Relaxed point defects in Pd3S4Rb2 (Fmmm)

Each is one defect in a periodic cell, named by the atoms that it adds and removes. Nearby atoms may have rearranged, and its site needn't be the most stable one. Unless it was free, the lattice is the bulk crystal's, which may come from another functional.

One S vacancy (Pd24Rb16S31), relaxed in r2SCAN:
71
Lattice="6.2695 10.6021 0 0 -21.2042 0 -12.5389 -10.6021 -13.5422" pbc="T T T"
Pd -9.43 -26.497 -13.504
Pd -10.96 -23.827 -13.507
Pd -7.823 -23.76 -13.489
Pd -10.931 -18.531 -13.503
Pd -9.378 -15.895 -13.504
Pd -10.986 -13.158 -13.489
Pd -7.848 -13.225 -13.507
Pd -6.269 -10.564 -13.505
Pd -7.878 -7.929 -13.503
S -9.39 -24.697 -11.968
S -9.24 -17.74 -12.014
S -9.418 -14.094 -11.968
S -6.269 -12.359 -11.982
S -6.269 -8.777 -11.969
S -9.569 -7.137 -12.014
S -6.269 -1.534 -11.988
Rb -9.414 -21.171 -11.396
Rb -6.269 -15.921 -11.421
Rb -9.395 -10.569 -11.396
Rb -6.269 -5.249 -11.402
Rb -6.269 -21.268 -8.875
Rb -3.137 -15.939 -8.946
Rb -6.269 -10.619 -8.922
Rb -3.132 -5.337 -8.946
S -6.269 -24.735 -8.305
S -3.128 -19.45 -8.302
S -6.269 -17.733 -8.324
S -6.269 -14.15 -8.313
S -3.138 -12.403 -8.302
S -3.141 -8.848 -8.302
S -6.269 -7.094 -8.303
S -3.131 -1.801 -8.302
Pd -4.701 -18.584 -6.773
Pd -6.269 -15.939 -6.787
Pd -4.703 -13.283 -6.772
Pd -1.57 -13.27 -6.766
Pd -3.141 -10.625 -6.762
Pd -4.704 -7.967 -6.766
Pd -1.568 -7.981 -6.773
Pd -4.699 -2.668 -6.766
Pd -1.566 -2.681 -6.772
Pd -3.128 -0.023 -6.762
Pd -1.565 2.635 -6.766
Pd 0 5.288 -6.768
S -3.134 -19.439 -5.229
S 0 -14.134 -5.229
S -3.141 -12.41 -5.227
S -3.136 -8.837 -5.229
S 0 -7.109 -5.24
S 0 -3.565 -5.243
S -3.128 -1.808 -5.227
S 0 3.51 -5.231
Rb -3.143 -15.922 -4.618
Rb 0 -10.614 -4.603
Rb -3.127 -5.32 -4.618
Rb 0 -0.044 -4.64
Rb 0 -15.81 -2.148
Rb 3.104 -10.589 -2.146
Rb 0 -5.27 -2.123
Rb 3.166 0.013 -2.146
S 0 -19.387 -1.658
S 3.176 -14.093 -1.473
S 0 -12.353 -1.5
S 0 -8.762 -1.475
S 3.094 -7.023 -1.537
S 3.093 -3.491 -1.473
S 0 -1.752 -1.511
S 3.176 3.579 -1.537
Pd 1.48 -18.553 -0.172
Pd 4.79 -7.951 -0.172
Pd 0 -21.046 -0.129
